Relaxed structures: P4/mmm MnIr(110) on P43212 SiO2(001)

4 cells of MnIr(110) on 1 of SiO2(001), with [1-10] along [100]; the film is strained by +4.5% and −2.6% in the plane and −1.0% along its normal. The learned potential PET-MAD placed the film on the substrate, for up to three pairs of terminations. DFT then relaxed up to 6 Å on each side of the interface, with the rest of the substrate held and the rest of the film rigid, and the same atoms of each slab alone.

The interface (24 Ir, 24 Mn, 54 O and 27 Si atoms), relaxed in r2SCAN+rVV10:
129
Lattice="7.5179 0 0 0 7.5179 0 0 0 43.2" pbc="T T F"
O 5.362 2.46 6.564
O 1.408 6.568 6.871
O 4.327 6.55 6.886
Si 3.007 6.715 7.639
Si 6.203 2.048 7.74
Si 0.092 6.738 7.692
O 6.999 0.648 7.969
O 2.707 0.671 8.333
O 6.93 5.551 8.447
O 2.679 5.613 8.844
O 6.626 2.971 8.985
O 2.98 3.033 9.43
Si 6.444 4.473 9.588
Si 2.875 1.45 9.713
Si 3.311 4.554 9.862
O 4.925 4.738 10.019
O 4.233 0.964 10.465
O 1.582 1.106 10.622
O 7.46 4.637 10.812
O 2.582 4.826 11.29
O 6.636 0.861 11.405
Si 0.655 0.649 11.849
Si 5.082 0.899 11.833
Si 1.095 5.084 11.869
O 0.88 6.628 12.27
O 4.701 7.082 12.647
O 4.783 2.212 12.722
O 1.024 1.547 13.117
O 0.942 4.195 13.192
O 4.639 4.649 13.569
Si 1.319 2.858 14.004
Si 4.401 3.117 13.994
Si 4.659 6.199 13.984
O 2.869 2.878 14.419
O 3.323 6.575 14.796
O 5.971 6.494 14.871
O 5.306 2.735 15.266
O 0.436 2.817 15.341
O 0.89 6.638 15.718
Si 2.44 6.617 16.133
Si 6.876 6.876 16.143
Si 6.617 2.44 16.152
O 6.638 0.89 16.568
O 2.817 0.436 16.945
O 2.735 5.306 17.02
O 6.494 5.971 17.415
O 6.575 3.323 17.489
O 2.878 2.869 17.866
Si 2.858 1.319 18.282
Si 3.117 4.401 18.291
Si 6.199 4.659 18.301
O 4.649 4.639 18.717
O 4.195 0.942 19.094
O 1.547 1.024 19.168
O 7.082 4.701 19.638
O 2.212 4.783 19.564
O 6.628 0.88 20.015
Si 0.646 0.669 20.445
Si 5.089 1.128 20.417
Si 0.898 5.101 20.449
O 4.722 2.655 20.838
O 0.881 6.652 20.87
O 4.78 0.098 21.629
O 1.058 1.613 21.677
O 0.925 4.249 21.81
O 4.535 5.042 22.041
Si 4.427 3.443 22.213
Si 1.409 2.913 22.567
O 2.999 2.992 22.826
Si 4.784 6.469 22.772
O 5.601 2.946 23.174
O 6.182 6.392 23.633
O 3.545 6.807 23.741
O 0.583 2.767 23.954
Si 6.561 2.644 24.392
O 1.09 7.385 24.375
Si 7.042 7.115 24.845
O 6.25 1.103 24.889
Si 2.443 6.535 24.905
O 1.977 4.975 25.002
O 6.117 3.599 25.617
Mn 1.841 4.718 26.838
Mn 5.584 0.97 26.918
Mn 1.673 1.093 26.936
Mn 5.445 4.928 26.897
Ir 3.515 6.802 27.048
Ir 3.645 2.831 27.13
Ir 7.393 6.621 27.127
Ir 7.407 2.976 27.197
Mn 3.624 4.808 28.933
Ir 5.501 6.67 28.912
Mn 3.629 1.048 28.995
Mn 7.397 1.069 28.977
Ir 1.779 2.949 28.951
Ir 5.495 2.921 28.982
Mn 7.396 4.781 29.037
Ir 1.744 6.659 28.969
Mn 1.753 1.046 30.882
Mn 5.511 1.036 30.887
Ir 3.635 2.928 30.913
Ir 7.393 2.912 30.901
Mn 1.759 4.801 30.891
Mn 5.506 4.811 30.887
Ir 3.645 6.681 30.878
Ir 7.395 6.692 30.892
Mn 3.636 1.044 32.806
Mn 7.395 1.044 32.806
Ir 1.756 2.924 32.806
Ir 5.515 2.924 32.806
Mn 3.636 4.803 32.806
Mn 7.395 4.803 32.806
Ir 1.756 6.683 32.806
Ir 5.515 6.683 32.806
Mn 1.756 1.044 34.715
Mn 5.515 1.044 34.715
Ir 3.636 2.924 34.715
Ir 7.395 2.924 34.715
Mn 1.756 4.803 34.715
Mn 5.515 4.803 34.715
Ir 3.636 6.683 34.715
Ir 7.395 6.683 34.715
Mn 3.636 1.044 36.625
Mn 7.395 1.044 36.625
Ir 1.756 2.924 36.625
Ir 5.515 2.924 36.625
Mn 3.636 4.803 36.625
Mn 7.395 4.803 36.625
Ir 1.756 6.683 36.625
Ir 5.515 6.683 36.625

The strained slab of P4/mmm MnIr(110) alone (24 Ir and 24 Mn atoms), relaxed in r2SCAN+rVV10:
48
Lattice="7.5179 0 0 0 7.5179 0 0 0 23.04" pbc="T T F"
Mn 0.913 2.876 6.689
Mn 4.672 2.876 6.689
Mn 0.913 6.635 6.689
Mn 4.672 6.635 6.689
Ir 2.793 0.996 6.797
Ir 6.552 0.996 6.797
Ir 2.793 4.755 6.797
Ir 6.552 4.755 6.797
Ir 2.792 2.876 8.64
Ir 6.551 2.876 8.64
Ir 2.792 6.635 8.64
Ir 6.551 6.635 8.64
Mn 0.913 0.997 8.662
Mn 4.672 0.997 8.662
Mn 0.913 4.756 8.662
Mn 4.672 4.756 8.662
Ir 2.792 0.997 10.57
Ir 6.551 0.997 10.57
Mn 0.913 2.876 10.567
Mn 4.672 2.876 10.567
Ir 2.792 4.755 10.57
Ir 6.551 4.755 10.57
Mn 0.913 6.635 10.567
Mn 4.672 6.635 10.567
Mn 0.913 0.997 12.475
Mn 4.672 0.997 12.475
Ir 2.792 2.876 12.475
Ir 6.551 2.876 12.475
Mn 0.913 4.756 12.475
Mn 4.672 4.756 12.475
Ir 2.792 6.635 12.475
Ir 6.551 6.635 12.475
Ir 2.792 0.997 14.384
Ir 6.551 0.997 14.384
Mn 0.913 2.876 14.384
Mn 4.672 2.876 14.384
Ir 2.792 4.756 14.384
Ir 6.551 4.756 14.384
Mn 0.913 6.635 14.384
Mn 4.672 6.635 14.384
Mn 0.913 0.997 16.293
Mn 4.672 0.997 16.293
Ir 2.792 2.876 16.293
Ir 6.551 2.876 16.293
Mn 0.913 4.756 16.293
Mn 4.672 4.756 16.293
Ir 2.792 6.635 16.293
Ir 6.551 6.635 16.293

The interface (24 Ir, 24 Mn, 54 O and 27 Si atoms), relaxed in r2SCAN+rVV10:
129
Lattice="7.5179 0 0 0 7.5179 0 0 0 43.2" pbc="T T F"
O 5.375 6.281 6.99
O 0.592 6.908 7.366
Si 6.454 6.85 7.904
Si 1.914 6.713 8.174
O 6.214 0.906 8.436
O 0.964 2.485 8.393
O 2.803 0.404 8.635
O 2.409 5.284 8.596
Si 7.017 2.239 8.729
O 6.764 6.007 9.318
O 6.081 3.348 9.393
O 3.204 2.929 9.609
Si 2.874 1.401 9.94
Si 3.009 4.482 9.907
Si 6.018 4.818 10.108
O 4.439 5.111 10.318
O 4.156 0.876 10.767
O 1.549 1.097 10.831
O 1.935 4.715 11.079
O 6.809 4.719 11.52
O 6.627 0.901 11.643
Si 0.643 0.648 12.097
Si 5.066 0.898 12.082
Si 0.752 5.071 12.119
O 0.88 6.628 12.522
O 4.701 7.082 12.899
O 4.783 2.212 12.973
O 1.024 1.547 13.369
O 0.942 4.195 13.443
O 4.639 4.649 13.82
Si 4.401 3.117 14.245
Si 4.659 6.199 14.236
Si 1.319 2.858 14.255
O 2.869 2.878 14.671
O 3.323 6.575 15.047
O 5.971 6.494 15.122
O 5.306 2.735 15.517
O 0.436 2.817 15.592
O 0.89 6.638 15.969
Si 6.617 2.44 16.404
Si 2.44 6.617 16.384
Si 6.876 6.876 16.394
O 6.638 0.89 16.819
O 2.817 0.436 17.196
O 2.735 5.306 17.271
O 6.575 3.323 17.741
O 6.494 5.971 17.666
O 2.878 2.869 18.118
Si 2.858 1.319 18.533
Si 3.117 4.401 18.543
Si 6.199 4.659 18.552
O 4.649 4.639 18.968
O 4.195 0.942 19.345
O 1.547 1.024 19.42
O 2.212 4.783 19.815
O 7.082 4.701 19.89
O 6.628 0.88 20.267
Si 5.077 0.606 20.649
Si 0.647 0.67 20.694
Si 0.904 5.098 20.696
O 4.847 6.588 21.095
O 0.885 6.653 21.122
O 4.568 1.499 21.889
O 1.08 1.626 21.907
O 4.73 4.065 21.876
O 0.994 4.24 22.044
Si 4.858 5.599 22.371
Si 4.355 2.794 22.799
Si 1.329 2.901 22.85
O 6.313 5.697 23.096
O 2.851 2.881 23.348
O 3.618 5.849 23.362
O 6.715 0.695 23.61
Si 7.134 6.709 24.031
O 1.214 6.507 24.121
O 5.268 2.798 24.157
O 0.42 2.897 24.21
Si 6.619 1.972 24.653
Si 2.75 6.191 24.715
O 3.459 0.127 25.163
O 6.565 6.57 25.569
Mn 4.651 3.059 26.54
Mn 0.934 3.102 26.564
Mn 4.668 6.862 26.621
Ir 2.794 4.959 26.742
Ir 2.734 1.207 26.802
Ir 6.579 1.232 26.827
Mn 0.894 6.783 26.809
Ir 6.536 4.913 26.896
Ir 2.769 3.042 28.617
Ir 6.527 3.049 28.649
Ir 2.769 6.816 28.643
Mn 0.92 1.196 28.705
Mn 4.631 1.191 28.685
Mn 0.897 4.906 28.692
Mn 4.644 4.921 28.681
Ir 6.506 6.823 28.696
Ir 2.775 1.175 30.608
Ir 6.528 1.164 30.599
Mn 0.89 3.053 30.582
Mn 4.651 3.058 30.575
Ir 2.772 4.938 30.582
Ir 6.529 4.923 30.609
Mn 0.9 6.813 30.586
Mn 4.64 6.81 30.596
Mn 0.893 1.173 32.507
Mn 4.652 1.173 32.507
Ir 2.772 3.053 32.507
Ir 6.531 3.053 32.507
Mn 0.893 4.932 32.507
Mn 4.652 4.932 32.507
Ir 2.772 6.812 32.507
Ir 6.531 6.812 32.507
Ir 2.772 1.173 34.416
Ir 6.531 1.173 34.416
Mn 0.893 3.053 34.416
Mn 4.652 3.053 34.416
Ir 2.772 4.932 34.416
Ir 6.531 4.932 34.416
Mn 0.893 6.812 34.416
Mn 4.652 6.812 34.416
Mn 0.893 1.173 36.325
Mn 4.652 1.173 36.325
Ir 2.772 3.053 36.325
Ir 6.531 3.053 36.325
Mn 0.893 4.932 36.325
Mn 4.652 4.932 36.325
Ir 2.772 6.812 36.325
Ir 6.531 6.812 36.325
